Relaxed structures: PbHf0.25Ge0.75O3/NaSbO3 on Ba0.5Sr0.5TiO3(001)

Each layer is strained to the substrate's lattice, and an alloy is one ordered cell. In a superlattice, the layers' middles were held while the interfaces relaxed.

Bulk PbHf0.25Ge0.75O3, strained in its (001) plane, started from a⁻a⁻c⁻ tilts (PbHf0.25Ge0.75O3), relaxed in r2SCAN:
{"group": "P-1", "cell": {"a": 5.586, "b": 5.586, "c": 7.772, "alpha": 90.05, "beta": 90.06, "gamma": 90.0}, "sites": [["Ge", "1b", 0, 0, 0.5], ["Ge", "1e", 0.5, 0.5, 0], ["Ge", "1h", 0.5, 0.5, 0.5], ["Hf", "1a", 0, 0, 0], ["O", "2i", 0.007, 0.0057, 0.265], ["O", "2i", 0.2499, 0.75, 0.501], ["O", "2i", 0.25, 0.2498, 0.5089], ["O", "2i", 0.2624, 0.2624, 0.9928], ["O", "2i", 0.2624, 0.7376, 0.9992], ["O", "2i", 0.4865, 0.4886, 0.2591], ["Pb", "2i", 0.0065, 0.5022, 0.2611], ["Pb", "2i", 0.4974, 0.994, 0.7389]]}

A superlattice of the two layers (10 Ge, 3 Hf, 11 Na, 72 O, 13 Pb and 11 Sb atoms), relaxed in r2SCAN:
120
Lattice="5.586 0 0 0 5.586 0 -0.0238 -0.0212 46.1866" pbc="T T T"
Sb 5.562 0.014 0.042
Ge 2.838 2.764 0.055
O 4.191 1.466 0.238
O 4.131 4.229 0.209
O 2.382 2.873 1.843
O 0.461 0.09 1.918
Na 0.011 2.712 1.851
Na 2.805 5.451 1.863
O 3.992 1.197 3.462
O 4.401 4.001 3.456
Sb 5.582 0.008 3.815
Sb 2.806 2.796 3.767
O 1.205 1.586 4.121
O 1.595 4.374 4.111
Na 2.743 0.176 5.689
O 3.281 2.687 5.695
Na 0.052 2.965 5.691
O 5.09 5.475 5.712
O 1.21 1.573 7.266
O 1.583 4.366 7.266
Sb 0 0 7.61
Sb 2.793 2.793 7.61
O 4.003 1.22 7.955
O 4.376 4.013 7.955
O 0.5 0.11 9.513
Na 5.537 2.621 9.513
O 2.293 2.903 9.513
Na 2.842 5.414 9.513
O 4.003 1.22 11.071
O 4.376 4.013 11.071
Sb 0 0 11.415
Sb 2.793 2.793 11.415
O 1.21 1.573 11.76
O 1.583 4.366 11.76
Na 2.744 0.172 13.318
O 3.293 2.683 13.318
Na 0.049 2.965 13.318
O 5.086 5.476 13.318
O 1.215 1.57 14.855
O 1.588 4.365 14.88
Sb 0.002 0.002 15.201
Sb 2.797 2.788 15.212
O 4.01 1.219 15.556
O 4.38 4.015 15.559
O 0.502 0.138 17.09
Na 5.55 2.629 17.103
O 2.308 2.865 17.108
Na 2.837 5.403 17.089
O 3.997 1.199 18.699
O 4.363 4.017 18.659
Sb 2.797 2.777 19.015
Sb 0.002 5.572 18.967
O 1.578 4.358 19.234
O 1.209 1.574 19.336
O 3.168 2.798 20.933
O 5.341 5.504 20.881
Pb 2.789 0.03 21.083
Na 0.017 2.846 21.098
O 1.47 1.474 22.765
O 1.493 4.125 22.762
Hf 0.021 0.005 22.911
Ge 2.802 2.81 22.891
O 4.104 1.431 23.023
O 4.148 4.099 23.048
Pb 2.836 0.187 24.943
O 2.71 2.681 24.917
Pb 5.433 2.88 24.912
O 0.097 5.525 24.957
O 4.241 1.29 26.72
O 4.164 4.077 26.709
Ge 0.046 0.057 26.777
Ge 2.69 2.909 26.774
O 1.335 4.158 26.845
O 1.455 1.353 26.86
Pb 2.79 0.179 28.64
O 2.894 2.711 28.635
Pb 5.453 2.874 28.615
O 5.531 5.514 28.596
Hf -0.009 -0.008 30.643
O 1.457 1.458 30.586
O 4.111 1.457 30.648
Ge 2.784 2.785 30.643
O 1.457 4.112 30.638
O 4.111 4.112 30.7
O 0.028 0.023 32.702
Pb 2.796 0.025 32.672
O 2.708 2.717 32.656
Pb 0.024 2.795 32.672
Ge -0.013 -0.011 34.529
O 4.178 1.385 34.522
Ge 2.78 2.782 34.529
O 1.382 4.178 34.535
O 4.177 4.179 34.459
O 1.384 1.384 34.598
O 2.853 2.846 36.401
Pb 5.537 2.768 36.385
Pb 2.765 5.538 36.385
O 5.532 5.54 36.355
O 1.427 1.489 38.404
O 4.103 1.457 38.402
Ge 2.797 2.767 38.389
O 1.476 4.137 38.419
O 4.101 4.115 38.449
Hf 5.539 5.564 38.432
O 0.02 0.053 40.501
Pb 0.216 2.651 40.482
O 2.693 2.885 40.474
Pb 2.699 5.343 40.454
O 4.293 1.395 42.257
O 4.052 4.199 42.272
Ge 5.422 5.47 42.346
O 1.475 1.591 42.419
Ge 2.958 2.634 42.354
O 1.264 4.377 42.431
O 5.378 0.096 44.235
Pb 0.175 2.709 44.238
O 2.923 2.888 44.286
Pb 2.68 5.412 44.254
O 1.39 1.437 45.949
O 1.372 4.196 45.952
